Relaxed structures from a DFT study of these cases:
- an O vacancy with added S near the interface of amorphous Al2O3 on amorphous InGaZnO4
- an O vacancy near the interface of amorphous Al2O3 on amorphous InGaZnO4

They can include metastable forms and reference structures, such as a clean host or a free molecule. Learned potentials proposed many of the starting structures, and made any amorphous part.

A periodic cell (Al52Ga20In20O157SZn20, charge +3, net moment 1 μB), relaxed in r2SCAN:
270
Lattice="11 0 0 0 11 0 0 0 25.6374" pbc="T T T"
O 7.565 9.466 0.246
O 0.291 9.913 0.218
Ga 8.309 3.711 0.308
In 2.583 3.956 0.492
Zn 3.589 0.549 0.718
O 5.692 7.167 0.655
Zn 7 0.253 0.757
In 9.412 9.1 1.046
Ga 5.708 5.289 1.064
O 8.965 5.302 1.067
In 3.582 7.493 1.117
O 5.869 3.244 1.172
In 10.934 6.143 1.163
O 1.405 7.716 1.169
O 3.855 5.362 1.381
O 9.112 2.65 1.624
Zn 0.014 2.919 1.649
O 0.425 0.979 1.741
O 3.139 2.215 1.685
O 3.301 9.886 1.706
Zn 1.431 9.655 1.83
O 0.921 4.524 2.191
O 5.791 0.32 2.417
O 8.712 10.662 2.405
O 9.604 7.545 2.536
Ga 5.72 2.16 2.571
O 6.4 5.604 2.861
Zn 8.424 5.82 2.895
Ga 10.288 0.367 3.023
O 4.29 7.738 3.12
O 0.3 9.761 3.448
Ga 2.835 2.091 3.461
Zn 8.821 2.951 3.492
In 4.222 9.935 3.561
O 7.105 2.199 3.815
O 1.025 6.766 3.791
O 4.576 2.775 3.919
Zn 4.94 4.787 3.912
Ga 1.311 4.927 3.983
Ga 10.669 8.006 3.972
In 7.314 10.98 4.108
O 9.358 4.617 4.248
O 1.572 3.063 4.295
Zn 2.857 7.175 4.299
In 6.036 7.394 4.291
O 2.905 0.514 4.433
O 10.036 1.508 4.448
O 3.179 5.24 4.6
O 5.952 9.469 4.576
O 7.912 6.992 5.035
Zn 1.446 10.19 4.974
O 2.899 8.937 5.106
Ga 5.835 2.569 5.445
O 8.694 10.083 5.424
O 6.184 4.397 5.517
Zn 0.127 2.937 5.58
O 10.644 8.209 5.78
In 8.293 5.09 5.943
O 6.706 1.046 5.959
O 0.843 4.92 5.965
O 5.005 6.928 6.111
In 9.664 0.575 6.416
In 2.805 4.15 6.423
Zn 2.916 1.005 6.473
O 4.261 2.487 6.586
In 8.641 8.315 6.592
O 0.677 10.813 6.63
Zn 0.299 6.598 6.7
In 3.863 8.429 6.893
O 1.616 2.45 7.013
O 9.768 2.641 7.008
Zn 5.66 5.472 7.282
O 4.153 10.597 7.261
O 9.409 6.391 7.381
O 1.752 7.79 7.548
In 6.371 10.946 7.641
Ga 0.737 9.359 7.748
O 7.459 4.47 7.79
O 7.002 8.948 7.783
O 4.027 4.6 8.108
O 8.433 0.492 8.174
In 8.111 2.621 8.514
Ga 4.436 2.751 8.508
O 10.052 9.161 8.538
O 6.092 1.917 8.643
In 0.287 2.906 8.578
Zn 8.578 5.563 8.981
O 4.159 8.513 9.003
Ga 3.821 10.447 9.115
O 5.918 6.238 9.161
O 1.915 9.906 9.195
O 3.365 1.343 9.414
Zn 2.279 7.883 9.54
O 9.597 3.892 9.584
In 6.248 8.25 9.578
O 10.856 1.217 9.691
O 1.799 3.673 9.787
O 5.612 10.491 9.902
Ga 9.932 7.988 9.979
In 9.274 10.995 10.047
Ga 4.663 5.308 10.107
O 0.483 7.066 10.135
O 8.29 7.14 10.144
Zn 1.507 0.456 10.182
O 4.638 3.458 10.377
Zn 6.095 1.491 10.594
O 8.051 1.665 10.61
O 3.144 6.417 10.594
In 1.296 5.34 10.87
Ga 3.006 2.702 10.984
O 9.803 9.363 11.281
In 9.361 3.051 11.591
O 3.189 9.222 11.733
O 1.959 1.371 11.777
Zn 7.424 6.337 11.793
O 5.351 5.98 11.857
Ga 4.176 7.513 11.89
Zn 4.851 10.323 11.899
O 5.801 8.575 11.977
O 4.912 1.21 12.13
O 7.895 4.509 12.097
O 0.058 4.249 12.16
O 2.746 4.07 12.356
O 9.993 1.177 12.665
Ga 9.826 8.641 13.002
Ga 0.778 1.021 13.141
O 8.214 7.661 13.114
Zn 4.146 5.116 13.289
O 0.562 7.888 13.326
Ga 2.23 8.964 13.314
Al 1.3 3.887 13.356
O 3.314 7.243 13.491
O 7.372 2.194 13.636
Al 7.243 4.032 13.647
Ga 5.519 1.971 13.65
Ga 6.674 8.518 13.715
O 5.474 3.811 13.8
O 1.32 10.507 13.949
O 6.583 10.331 14.073
In 8.63 0.657 14.269
O 1.109 2.435 14.286
S 9.662 3.755 14.347
O 9.536 9.76 14.429
O 1.435 5.186 14.464
Al 0.765 6.784 14.744
O 7.359 5.423 14.854
O 3.175 9.271 14.997
O 5.756 7.648 15.159
O 4.148 5.729 15.334
Al 3.738 7.576 15.349
O 5.159 1.385 15.385
O 9.575 2.513 15.373
O 10.183 7.049 15.459
Al 1.904 10.309 15.714
Al 6.136 10.922 15.704
Al 5.819 5.622 15.82
O 3.066 3.414 15.863
Al 8.578 6.351 15.914
O 2.05 7.009 15.906
Al 9.838 8.823 15.928
Al 2.536 5.165 15.972
Al 1.522 2.562 16.078
O 7.8 0.266 16.226
O 1.977 0.928 16.349
O 8.207 8.133 16.27
O 0.401 9.536 16.413
Al 4.553 2.704 16.488
O 0.455 3.884 16.621
O 5.745 4.013 16.729
O 5.512 9.71 16.77
Al 6.528 8.182 16.905
Al 9.737 3.476 16.99
O 8.819 4.997 17.042
O 6.669 6.33 17.284
O 4.063 7.642 17.306
O 8.04 2.68 17.411
O 2.691 10.077 17.627
Al 7.24 4.211 17.656
Al 7.9 1.009 17.84
O 2.513 5.186 17.762
Al 4.203 9.288 17.884
O 4.222 1.829 17.956
Al 2.55 0.93 18.247
Al 0.925 9.469 18.151
O 1.475 2.416 18.255
Al 2.769 6.838 18.292
Al 1.136 4.239 18.498
O 1.375 7.84 18.595
O 6.456 0.427 18.654
O 9.41 0.682 18.714
O 10.145 3.304 18.734
O 6.793 8.448 18.674
O 10.2 8.971 18.675
O 0.021 5.601 18.832
O 0.884 0.088 18.97
Al 10.917 1.715 19.043
Al 7.211 6.733 19.135
O 7.47 4.672 19.338
Al 10.698 7.303 19.308
Al 9.417 4.943 19.408
O 8.931 6.722 19.381
Al 5.085 1.406 19.517
O 4.574 9.273 19.64
Al 9.514 10.194 19.726
Al 6.4 9.88 19.827
O 3.343 0.739 19.934
O 3.478 6.686 19.92
O 1.867 4.21 20.293
O 5.95 6.315 20.312
O 5.971 2.728 20.449
O 8.006 10.158 20.539
O 0.478 1.797 20.707
Al 4.864 7.683 20.748
Al 6.128 4.557 20.804
Al 1.02 0.059 20.872
O 5.584 0.27 20.915
O 2.077 9.626 20.885
Al 2.956 5.423 21.023
O 0.119 7.336 21.028
Al 3.78 10.323 21.038
O 9.793 4.626 21.081
O 10.445 10.309 21.175
O 6.256 8.697 21.427
Al 1.385 3.009 21.515
O 4.375 4.514 21.621
Al 6.59 1.594 21.837
Al 1.665 8.074 21.804
Al 0.108 5.708 21.927
O 3.679 8.243 22.011
O 1.905 6.243 22.181
Al 7.605 9.568 22.169
O 8.247 2.289 22.263
O 7.175 4.819 22.303
O 2.738 2.379 22.508
Al 8.821 4.109 22.459
O 1.071 0.276 22.667
O 0.585 3.998 22.692
O 3.907 10.876 22.82
Al 4.157 3.337 22.936
O 7.015 0.064 23.044
O 9.059 9.024 23.045
Al 10.611 10.152 22.964
O 5.62 2.359 23.146
O 9.847 5.878 23.208
O 0.743 8.716 23.302
Al 2.522 0.807 23.37
O 5.02 6.396 23.59
Al 6.579 5.735 23.712
Al 4.168 7.882 23.654
Al 9.299 7.411 23.816
Al 5.386 10.8 23.806
Al 8.694 1.652 23.88
O 10.007 0.502 24.217
O 9.335 3.483 24.194
O 7.589 7.124 24.216
O 5.398 9.084 24.253
Al 0.106 3.967 24.351
O 4.072 3.462 24.701
O 2.865 8.054 24.806
O 2.189 0.569 25.038
Al 5.734 2.635 25.031
Al 1.068 8.355 25.043
O 6.706 4.574 25.081
O 7.522 1.937 25.208
O 1.018 5.177 25.233
Al 6.58 8.194 25.22
O 5.236 0.794 25.283
O 10.265 7.655 25.29
O 0.606 2.603 25.362
Al 0.464 0.761 25.505

A periodic cell (Al52Ga20In20O157SZn20, charge +2), relaxed in r2SCAN:
270
Lattice="11 0 0 0 11 0 0 0 25.6374" pbc="T T T"
O 0.283 9.896 0.211
Ga 8.3 3.689 0.308
O 7.567 9.454 0.255
In 2.573 3.947 0.498
Zn 6.965 0.231 0.741
Zn 3.578 0.546 0.716
O 5.695 7.159 0.656
Ga 5.703 5.28 1.068
O 8.963 5.282 1.051
In 3.584 7.491 1.115
In 9.414 9.082 1.061
O 5.868 3.227 1.18
In 10.935 6.123 1.152
O 1.403 7.701 1.153
O 3.85 5.36 1.362
O 9.097 2.633 1.634
O 0.409 0.953 1.744
O 3.125 2.205 1.679
Zn 0.004 2.892 1.655
O 3.32 9.868 1.695
Zn 1.447 9.646 1.808
O 0.921 4.499 2.178
O 5.815 0.302 2.415
O 9.633 7.506 2.529
O 8.746 10.604 2.466
Ga 5.77 2.138 2.582
O 6.415 5.584 2.858
Zn 8.44 5.777 2.89
Ga 10.32 0.329 3.068
O 4.329 7.725 3.112
O 0.343 9.724 3.438
Ga 2.872 2.073 3.463
Zn 8.86 2.9 3.521
In 4.266 9.921 3.547
O 7.137 2.155 3.84
O 1.087 6.739 3.76
O 4.612 2.748 3.918
Zn 4.986 4.758 3.945
Ga 10.721 7.96 3.949
Ga 1.339 4.898 3.972
O 9.37 4.592 4.235
In 7.375 10.964 4.172
O 1.585 3.034 4.273
Zn 2.912 7.147 4.314
In 6.08 7.381 4.288
O 2.942 0.491 4.421
O 10.053 1.462 4.492
O 3.21 5.206 4.593
O 5.999 9.454 4.564
O 7.948 6.978 5.047
Zn 1.495 10.154 4.953
O 2.96 8.918 5.099
Ga 5.856 2.533 5.471
O 6.222 4.358 5.522
O 8.733 10.097 5.532
Zn 0.151 2.873 5.573
O 10.694 8.169 5.746
O 0.861 4.892 5.941
In 8.329 5.066 5.946
O 6.749 1.035 6.014
O 5.039 6.896 6.097
In 2.819 4.134 6.422
Zn 2.922 0.972 6.491
In 9.722 0.536 6.583
O 4.264 2.467 6.573
In 8.705 8.29 6.627
O 0.757 10.79 6.613
Zn 0.346 6.574 6.692
In 3.945 8.431 6.888
O 1.619 2.44 7.006
O 9.763 2.636 7.012
Zn 5.693 5.463 7.301
O 4.212 10.588 7.254
O 9.46 6.338 7.365
O 1.833 7.746 7.508
Ga 0.797 9.305 7.7
In 6.448 10.937 7.714
O 7.476 4.484 7.798
O 7.015 8.912 7.783
O 4.054 4.591 8.094
O 8.462 0.484 8.348
O 10.093 9.059 8.386
In 8.117 2.636 8.54
Ga 4.437 2.746 8.496
In 0.287 2.95 8.569
O 6.1 1.941 8.651
Zn 8.599 5.586 8.984
O 4.22 8.512 9.001
O 1.969 9.882 9.142
Ga 3.877 10.441 9.109
O 5.951 6.224 9.194
O 3.389 1.338 9.373
O 10.888 1.139 9.477
Zn 2.327 7.902 9.513
O 9.611 3.913 9.586
In 6.293 8.246 9.605
O 1.831 3.699 9.739
Ga 9.946 8.051 9.926
O 5.647 10.514 9.922
Zn 1.549 0.484 10.04
Ga 4.695 5.31 10.143
O 0.514 7.144 10.103
O 8.323 7.156 10.152
In 9.302 0.224 10.366
O 4.637 3.456 10.39
Zn 6.053 1.592 10.62
O 3.177 6.441 10.573
O 8.003 1.855 10.674
In 1.33 5.399 10.79
Ga 2.985 2.74 10.992
O 9.801 9.389 11.259
O 1.941 1.36 11.669
In 9.345 3.216 11.659
O 3.21 9.25 11.739
Zn 7.411 6.366 11.828
O 5.325 5.972 11.897
Ga 4.167 7.519 11.912
Zn 4.89 10.334 11.921
O 0.057 4.405 12.043
O 5.811 8.554 11.964
O 4.893 1.23 12.15
O 7.856 4.568 12.196
O 2.707 4.099 12.35
O 9.994 1.113 12.491
Ga 0.784 1.019 13.041
Ga 9.816 8.658 12.984
O 8.203 7.695 13.119
Al 1.185 3.961 13.307
Zn 4.164 5.043 13.304
O 0.542 7.92 13.332
Ga 2.226 8.994 13.312
O 3.278 7.294 13.5
Ga 5.534 1.974 13.668
O 7.379 2.151 13.661
Ga 6.652 8.518 13.734
Al 7.334 4.024 13.793
O 5.528 3.805 13.869
O 1.299 10.538 13.929
O 1.191 2.433 14.139
O 6.496 10.322 14.058
In 8.685 0.7 14.321
S 9.649 3.697 14.34
O 9.514 9.78 14.414
O 1.406 5.207 14.46
Al 0.742 6.806 14.743
O 7.312 5.494 14.906
O 3.132 9.302 15.02
O 5.712 7.679 15.18
O 4.118 5.744 15.318
Al 3.703 7.598 15.348
O 5.139 1.391 15.402
O 9.753 2.328 15.376
O 10.159 7.064 15.463
Al 1.856 10.348 15.711
Al 6.105 10.919 15.692
O 3.046 3.418 15.834
Al 5.781 5.659 15.845
Al 1.482 2.575 15.906
Al 8.56 6.354 15.936
O 2.021 7.019 15.914
Al 9.803 8.837 15.917
Al 2.508 5.168 15.96
O 7.773 0.217 16.228
O 8.181 8.145 16.274
O 1.883 0.971 16.361
O 0.362 9.557 16.409
Al 4.528 2.722 16.487
O 0.477 3.862 16.613
O 5.7 4.044 16.756
O 5.482 9.73 16.79
Al 9.719 3.445 16.902
Al 6.504 8.206 16.918
O 8.81 4.995 17.067
O 7.992 2.67 17.32
O 6.634 6.36 17.314
O 4.029 7.663 17.31
Al 7.224 4.201 17.645
O 2.651 10.119 17.623
Al 7.874 1.012 17.816
O 2.513 5.188 17.755
Al 4.156 9.313 17.878
O 4.184 1.848 17.956
Al 0.891 9.484 18.147
Al 2.502 0.974 18.253
Al 2.743 6.843 18.285
O 1.451 2.431 18.378
Al 1.137 4.229 18.471
O 1.354 7.854 18.586
O 6.432 0.45 18.657
O 9.371 0.688 18.716
O 10.079 3.29 18.677
O 6.784 8.467 18.688
O 10.173 8.97 18.677
O 0.018 5.592 18.811
O 0.839 0.09 18.987
Al 10.877 1.734 19.056
Al 7.192 6.739 19.126
O 7.44 4.657 19.331
Al 10.679 7.295 19.291
Al 9.403 4.924 19.352
O 8.916 6.709 19.358
Al 5.055 1.417 19.511
O 4.547 9.284 19.635
Al 9.491 10.2 19.722
Al 6.378 9.897 19.822
O 3.317 0.748 19.938
O 3.455 6.691 19.917
O 1.839 4.233 20.31
O 5.936 6.323 20.313
O 5.943 2.731 20.452
O 7.983 10.169 20.541
O 0.408 1.794 20.741
Al 4.845 7.692 20.735
Al 6.116 4.561 20.792
Al 0.984 0.059 20.875
O 5.558 0.276 20.914
O 2.055 9.63 20.89
O 9.777 4.617 21.043
Al 2.939 5.431 21.029
O 0.109 7.326 21.01
Al 3.755 10.333 21.03
O 10.417 10.294 21.18
O 6.23 8.706 21.429
Al 1.358 3.007 21.502
O 4.359 4.518 21.626
Al 6.571 1.598 21.828
Al 1.647 8.07 21.797
Al 0.092 5.694 21.898
O 3.662 8.236 22.008
O 1.885 6.245 22.189
Al 7.586 9.568 22.164
O 8.23 2.288 22.254
O 7.162 4.815 22.297
Al 8.816 4.115 22.438
O 2.712 2.376 22.506
O 1.048 0.263 22.674
O 0.554 3.991 22.685
O 3.886 10.872 22.82
Al 4.137 3.331 22.931
O 7.001 0.064 23.042
O 9.034 9.015 23.046
Al 10.588 10.141 22.965
O 5.602 2.353 23.144
O 9.819 5.87 23.174
O 0.72 8.703 23.297
Al 2.5 0.803 23.369
O 5.011 6.394 23.598
Al 4.161 7.881 23.647
Al 6.566 5.723 23.71
Al 9.286 7.399 23.808
Al 5.37 10.797 23.796
Al 8.677 1.647 23.869
O 9.983 0.489 24.217
O 9.318 3.476 24.186
O 7.58 7.109 24.218
Al 0.091 3.944 24.346
O 5.395 9.082 24.252
O 4.056 3.449 24.699
O 2.859 8.057 24.799
O 2.175 0.56 25.039
Al 5.722 2.633 25.03
Al 1.059 8.341 25.033
O 6.687 4.558 25.079
O 7.51 1.927 25.204
O 1.008 5.156 25.22
Al 6.577 8.187 25.218
O 5.223 0.786 25.277
O 10.255 7.638 25.283
O 0.581 2.583 25.361
Al 0.446 0.744 25.505

A periodic cell (Al52Ga20In20O157SZn20, charge +2), relaxed in r2SCAN:
270
Lattice="11 0 0 0 11 0 0 0 25.6374" pbc="T T T"
O 7.543 9.465 0.233
O 0.258 9.908 0.212
Ga 8.287 3.719 0.291
In 2.557 3.95 0.482
O 5.664 7.174 0.64
Zn 6.954 0.246 0.721
Zn 3.547 0.55 0.688
Ga 5.682 5.293 1.048
In 9.39 9.089 1.025
O 8.935 5.311 1.054
In 10.912 6.134 1.132
In 3.552 7.492 1.108
O 5.842 3.24 1.163
O 1.372 7.714 1.151
O 3.829 5.363 1.353
O 9.095 2.659 1.607
Zn 0.001 2.91 1.643
O 0.4 0.97 1.725
O 3.103 2.204 1.675
O 3.285 9.889 1.694
Zn 1.415 9.652 1.813
O 0.91 4.522 2.17
O 5.787 0.31 2.402
O 8.716 10.635 2.408
O 9.608 7.535 2.51
Ga 5.727 2.15 2.562
O 6.381 5.597 2.841
Zn 8.412 5.815 2.893
Ga 10.291 0.342 3.025
O 4.275 7.734 3.106
O 0.318 9.751 3.45
Ga 2.827 2.072 3.46
Zn 8.827 2.933 3.484
In 4.208 9.93 3.552
O 7.11 2.179 3.807
O 1.044 6.754 3.774
O 4.572 2.748 3.91
Zn 4.95 4.76 3.918
Ga 10.683 7.987 3.94
Ga 1.319 4.915 3.97
In 7.312 10.966 4.097
O 9.365 4.606 4.228
O 1.55 3.053 4.267
Zn 2.87 7.153 4.313
In 6.023 7.379 4.271
O 2.891 0.499 4.438
O 10.042 1.494 4.437
O 3.188 5.215 4.596
O 5.949 9.452 4.551
O 7.91 6.966 4.987
Zn 1.442 10.15 5.007
O 2.911 8.917 5.108
Ga 5.825 2.549 5.449
O 8.696 10.083 5.418
O 6.195 4.372 5.494
Zn 0.145 2.937 5.588
O 10.637 8.194 5.741
O 6.683 1.017 5.949
In 8.306 5.072 5.928
O 0.866 4.933 5.966
O 5.01 6.917 6.105
In 9.682 0.573 6.405
Zn 2.925 0.999 6.5
In 2.818 4.154 6.451
In 8.642 8.29 6.547
O 4.265 2.482 6.595
Zn 0.314 6.62 6.695
O 0.688 10.796 6.659
In 3.891 8.44 6.896
O 1.612 2.453 7.015
O 9.772 2.648 6.985
Zn 5.687 5.485 7.297
O 4.159 10.586 7.265
O 9.416 6.39 7.359
O 1.753 7.819 7.565
In 6.407 10.916 7.643
O 7.456 4.487 7.765
O 7.038 8.902 7.764
Ga 0.779 9.402 7.85
O 4.078 4.603 8.1
O 8.457 0.501 8.15
In 8.115 2.631 8.506
Ga 4.466 2.759 8.53
In 0.273 2.93 8.592
O 10.097 9.193 8.631
O 6.12 1.936 8.661
Zn 8.574 5.583 8.972
O 4.204 8.508 8.999
Ga 3.903 10.439 9.148
O 5.979 6.24 9.199
O 1.98 9.906 9.268
O 3.428 1.331 9.4
O 9.553 3.882 9.548
Zn 2.344 7.882 9.538
In 6.293 8.267 9.611
O 10.93 1.194 9.658
O 1.874 3.726 9.688
O 5.734 10.464 9.796
In 9.332 10.987 10.008
Ga 9.966 8.017 10.08
Zn 1.615 0.535 10.161
Ga 4.734 5.327 10.169
O 0.534 7.119 10.186
O 8.345 7.135 10.182
O 4.627 3.484 10.413
Zn 6.159 1.337 10.571
O 8.107 1.618 10.611
O 3.201 6.439 10.586
In 1.324 5.361 10.817
Ga 2.99 2.824 10.983
O 9.778 9.411 11.345
In 9.297 3.032 11.637
O 2.094 1.429 11.772
Zn 7.47 6.362 11.825
O 0.11 4 11.851
O 5.373 5.936 11.924
Ga 4.217 7.49 11.933
O 3.319 9.249 11.859
O 5.892 8.477 11.953
O 7.847 4.493 12.088
O 5.193 1.136 12.208
Zn 4.996 10.255 12.336
O 2.653 4.253 12.391
O 10.083 1.303 12.791
Ga 0.889 1.095 13.121
Ga 9.771 8.828 13.112
Al 1.151 3.89 13.231
O 8.265 7.66 13.215
Ga 2.214 8.952 13.324
Zn 4.16 5.07 13.375
O 0.506 8.006 13.369
O 3.272 7.143 13.477
Ga 5.803 1.927 13.709
O 5.499 3.736 13.746
Al 7.223 4.123 13.679
Ga 6.675 8.396 13.818
O 7.662 2.365 13.898
O 1.392 10.566 13.916
O 0.387 5.228 14.133
O 6.244 10.161 14.072
O 1.183 2.525 14.237
S 9.8 4.645 14.466
O 9.481 9.902 14.551
In 9.171 1.058 14.743
Al 0.606 6.894 14.759
O 7.285 5.41 14.94
O 3.029 9.108 15.055
O 5.658 7.54 15.199
Al 3.651 7.425 15.346
O 5.265 1.37 15.398
O 4.093 5.606 15.395
O 1.98 6.662 15.737
O 10.223 7.265 15.701
Al 1.903 10.34 15.695
Al 6.158 10.859 15.701
Al 8.685 6.328 15.825
O 3.021 3.342 15.876
Al 5.759 5.609 15.915
Al 1.33 2.479 16.088
Al 9.742 8.963 16.09
O 7.819 0.214 16.223
O 10.464 1.959 16.17
Al 2.477 4.987 16.236
O 8.096 8.113 16.185
O 2.154 0.94 16.287
O 0.397 9.639 16.397
Al 4.536 2.668 16.451
O 0.726 4.197 16.57
Al 9.884 3.57 16.788
O 5.729 3.976 16.758
O 5.49 9.669 16.784
Al 6.487 8.132 16.924
O 8.838 5.082 17.143
O 8.092 2.716 17.199
O 3.918 7.621 17.298
O 6.541 6.322 17.383
Al 7.271 4.2 17.618
O 2.68 10.089 17.648
Al 7.9 1.081 17.785
O 4.231 1.829 17.947
Al 4.163 9.262 17.867
O 2.624 5.18 17.973
Al 0.921 9.511 18.106
Al 2.571 0.961 18.179
O 1.464 2.435 18.157
Al 2.742 6.855 18.413
Al 1.127 4.26 18.538
O 10.122 9.012 18.548
O 6.466 0.476 18.629
O 10.218 3.395 18.592
O 1.333 7.875 18.557
O 9.342 0.741 18.742
O 6.782 8.455 18.681
O 0.839 0.113 18.905
Al 10.878 1.741 18.881
O 0.051 5.662 18.858
Al 7.176 6.723 19.131
O 7.445 4.642 19.325
Al 9.411 4.969 19.29
Al 10.65 7.345 19.272
O 8.902 6.748 19.369
Al 5.075 1.422 19.493
O 4.556 9.272 19.628
Al 9.473 10.229 19.676
Al 6.382 9.9 19.791
O 3.309 0.768 19.915
O 3.437 6.739 20.02
O 1.829 4.211 20.326
O 5.926 6.322 20.328
O 5.945 2.732 20.453
O 7.982 10.156 20.522
O 0.426 1.825 20.59
Al 0.985 0.097 20.786
Al 6.121 4.558 20.779
Al 4.854 7.701 20.788
O 2.047 9.654 20.849
O 5.562 0.274 20.885
O 9.758 4.641 20.996
O 0.095 7.388 20.995
Al 3.747 10.348 21
Al 2.922 5.417 21.061
O 10.431 10.296 21.112
O 6.228 8.71 21.447
Al 1.309 2.987 21.495
O 4.353 4.516 21.629
Al 6.574 1.603 21.817
Al 1.644 8.099 21.779
Al 0.057 5.723 21.85
O 3.639 8.287 22.026
Al 7.584 9.582 22.149
O 8.231 2.303 22.248
O 1.84 6.25 22.184
O 7.154 4.817 22.292
Al 8.822 4.141 22.411
O 2.682 2.4 22.504
O 1.019 0.336 22.593
O 0.486 3.977 22.659
O 3.874 10.903 22.791
Al 4.126 3.322 22.919
Al 10.592 10.173 22.905
O 6.99 0.074 23.025
O 9.042 9.041 23.019
O 5.589 2.344 23.135
O 9.786 5.893 23.13
Al 2.474 0.812 23.332
O 0.736 8.763 23.281
O 5.003 6.431 23.569
Al 6.553 5.742 23.689
Al 4.139 7.911 23.654
Al 9.267 7.421 23.776
Al 5.353 10.823 23.775
Al 8.675 1.673 23.863
O 9.986 0.511 24.192
O 9.304 3.501 24.19
O 7.562 7.134 24.199
Al 0.081 3.946 24.332
O 5.362 9.113 24.258
O 4.045 3.458 24.687
O 2.834 8.06 24.803
O 2.147 0.542 24.999
Al 5.708 2.638 25.018
Al 1.037 8.366 25.018
O 6.67 4.583 25.069
O 7.496 1.94 25.192
O 0.989 5.163 25.205
O 10.246 7.647 25.248
Al 6.548 8.201 25.201
O 5.204 0.799 25.27
O 0.587 2.592 25.349
Al 0.429 0.752 25.488
